Relaxed surfaces of GaRh2Fe7 (P4/mmm)

Miller indices refer to the conventional cell with roughly a = 2.9 Å, c = 14.6 Å. A slab's termination, or an adsorbate's site, needn't be the most stable one. Unless it was free, the lattice is the bulk crystal's, which may come from another functional.

A (001) slab with Fe7Ga2 beyond the crystal's formula (14 Fe, 3 Ga and 2 Rh atoms, net moment 38.3 μB), relaxed in r2SCAN:
19
Lattice="2.9164 0 0 0 2.9164 0 0 0 40.4548" pbc="T T F"
Ga 1.458 1.458 7.378
Fe 0 0 8.757
Fe 1.458 1.458 10.118
Fe 0 0 11.526
Fe 1.458 1.458 12.927
Fe 0 0 14.322
Fe 1.458 1.458 15.719
Fe 0 0 17.137
Rh 1.458 1.458 18.688
Ga 0 0 20.227
Rh 1.458 1.458 21.767
Fe 0 0 23.317
Fe 1.458 1.458 24.736
Fe 0 0 26.133
Fe 1.458 1.458 27.528
Fe 0 0 28.928
Fe 1.458 1.458 30.337
Fe 0 0 31.698
Ga 1.458 1.458 33.077

A (001) slab with Fe12Ga2 beyond the crystal's formula (26 Fe, 4 Ga and 4 Rh atoms, net moment 71.8 μB), relaxed in r2SCAN:
34
Lattice="4.1245 0 0 0 4.1245 0 0 0 37.3507" pbc="T T F"
Ga 0 0 7.238
Fe 2.062 2.062 7.28
Fe 2.062 0 8.585
Fe 0 2.062 8.585
Fe 0 0 9.996
Fe 2.062 2.062 9.976
Fe 2.062 0 11.375
Fe 0 2.062 11.375
Fe 0 0 12.784
Fe 2.062 2.062 12.769
Fe 2.062 0 14.168
Fe 0 2.062 14.168
Fe 0 0 15.587
Fe 2.062 2.062 15.589
Rh 2.062 0 17.136
Rh 0 2.062 17.136
Ga 0 0 18.675
Ga 2.062 2.062 18.675
Rh 2.062 0 20.215
Rh 0 2.062 20.215
Fe 0 0 21.764
Fe 2.062 2.062 21.761
Fe 2.062 0 23.183
Fe 0 2.062 23.183
Fe 0 0 24.566
Fe 2.062 2.062 24.582
Fe 2.062 0 25.975
Fe 0 2.062 25.975
Fe 0 0 27.354
Fe 2.062 2.062 27.375
Fe 2.062 0 28.765
Fe 0 2.062 28.765
Ga 0 0 30.112
Fe 2.062 2.062 30.071

A (001) slab with Fe5Ga2 beyond the crystal's formula (12 Fe, 3 Ga and 2 Rh atoms, net moment 32.9 μB), relaxed in r2SCAN:
17
Lattice="2.9164 0 0 0 2.9164 0 0 0 37.3507" pbc="T T F"
Ga 0 0 7.211
Fe 1.458 1.458 8.589
Fe 0 0 9.95
Fe 1.458 1.458 11.365
Fe 0 0 12.765
Fe 1.458 1.458 14.159
Fe 0 0 15.58
Rh 1.458 1.458 17.132
Ga 0 0 18.675
Rh 1.458 1.458 20.218
Fe 0 0 21.77
Fe 1.458 1.458 23.191
Fe 0 0 24.585
Fe 1.458 1.458 25.986
Fe 0 0 27.401
Fe 1.458 1.458 28.761
Ga 0 0 30.14

A (001) slab with Fe8Ga2 beyond the crystal's formula (22 Fe, 4 Ga and 4 Rh atoms, net moment 61.5 μB), relaxed in r2SCAN:
30
Lattice="4.1245 0 0 0 4.1245 0 0 0 34.5159" pbc="T T F"
Ga 2.062 0 7.185
Fe 0 2.062 7.234
Fe 0 0 8.539
Fe 2.062 2.062 8.539
Fe 0 2.062 9.941
Fe 2.062 0 9.956
Fe 0 0 11.341
Fe 2.062 2.062 11.341
Fe 0 2.062 12.734
Fe 2.062 0 12.751
Fe 0 0 14.163
Fe 2.062 2.062 14.163
Rh 2.062 0 15.722
Rh 0 2.062 15.714
Ga 0 0 17.258
Ga 2.062 2.062 17.258
Rh 2.062 0 18.794
Rh 0 2.062 18.802
Fe 0 0 20.353
Fe 2.062 2.062 20.353
Fe 2.062 0 21.765
Fe 0 2.062 21.782
Fe 0 0 23.175
Fe 2.062 2.062 23.175
Fe 2.062 0 24.559
Fe 0 2.062 24.575
Fe 0 0 25.977
Fe 2.062 2.062 25.977
Ga 2.062 0 27.331
Fe 0 2.062 27.282

A (001) slab (14 Fe, 2 Ga and 4 Rh atoms, net moment 41.2 μB), relaxed in r2SCAN:
20
Lattice="4.1245 0 0 0 4.1245 0 0 0 28.9374" pbc="T T F"
Ga 0 0 7.419
Rh 2.062 0 8.797
Rh 0 2.062 8.797
Fe 2.062 2.062 10.243
Fe 0 0 10.289
Fe 2.062 0 11.688
Fe 0 2.062 11.688
Fe 0 0 13.07
Fe 2.062 2.062 13.068
Fe 2.062 0 14.469
Fe 0 2.062 14.469
Fe 0 0 15.869
Fe 2.062 2.062 15.867
Fe 2.062 0 17.249
Fe 0 2.062 17.249
Fe 2.062 2.062 18.648
Fe 0 0 18.695
Rh 2.062 0 20.14
Rh 0 2.062 20.14
Ga 2.062 2.062 21.518

A (001) slab with Ga beyond the crystal's formula (7 Fe, 2 Ga and 2 Rh atoms, net moment 20.6 μB), relaxed in r2SCAN:
11
Lattice="2.9164 0 0 0 2.9164 0 0 0 28.9374" pbc="T T F"
Ga 0 0 7.19
Rh 1.458 1.458 8.665
Fe 0 0 10.266
Fe 1.458 1.458 11.672
Fe 0 0 13.063
Fe 1.458 1.458 14.469
Fe 0 0 15.874
Fe 1.458 1.458 17.265
Fe 0 0 18.671
Rh 1.458 1.458 20.273
Ga 0 0 21.747

A (001) slab with Ga2Rh2 beyond the crystal's formula (14 Fe, 4 Ga and 6 Rh atoms, net moment 40.8 μB), relaxed in r2SCAN:
24
Lattice="2.9164 0 0 0 5.8329 0 0 0 32.0173" pbc="T T F"
Rh 1.458 4.375 7.391
Ga 0 0.037 8.679
Ga 0 2.879 8.679
Rh 1.458 1.458 10.206
Rh 1.458 4.375 10.281
Fe 0 0.003 11.786
Fe 0 2.914 11.786
Fe 1.458 1.458 13.213
Fe 1.458 4.375 13.215
Fe 0 0 14.605
Fe 0 2.916 14.605
Fe 1.458 1.458 16.009
Fe 1.458 4.375 16.009
Fe 0 0 17.412
Fe 0 2.916 17.412
Fe 1.458 1.458 18.804
Fe 1.458 4.375 18.802
Fe 0 0.003 20.231
Fe 0 2.914 20.231
Rh 1.458 4.375 21.736
Rh 1.458 1.458 21.811
Ga 0 0.037 23.338
Ga 0 2.879 23.338
Rh 1.458 4.375 24.626

A (001) slab with Fe2Ga4Rh4 beyond the crystal's formula (16 Fe, 6 Ga and 8 Rh atoms, net moment 48 μB), relaxed in r2SCAN:
30
Lattice="4.1245 0 0 0 4.1245 0 0 0 35.1215" pbc="T T F"
Ga 0 0 7.133
Fe 2.062 2.062 7.139
Rh 2.062 0 8.664
Rh 0 2.062 8.664
Ga 0 0 10.277
Ga 2.062 2.062 10.254
Rh 2.062 0 11.79
Rh 0 2.062 11.79
Fe 2.062 2.062 13.349
Fe 0 0 13.352
Fe 2.062 0 14.767
Fe 0 2.062 14.767
Fe 0 0 16.158
Fe 2.062 2.062 16.159
Fe 2.062 0 17.561
Fe 0 2.062 17.561
Fe 0 0 18.963
Fe 2.062 2.062 18.963
Fe 2.062 0 20.354
Fe 0 2.062 20.354
Fe 0 0 21.769
Fe 2.062 2.062 21.773
Rh 2.062 0 23.332
Rh 0 2.062 23.332
Ga 0 0 24.844
Ga 2.062 2.062 24.868
Rh 2.062 0 26.457
Rh 0 2.062 26.457
Ga 0 0 27.989
Fe 2.062 2.062 27.983
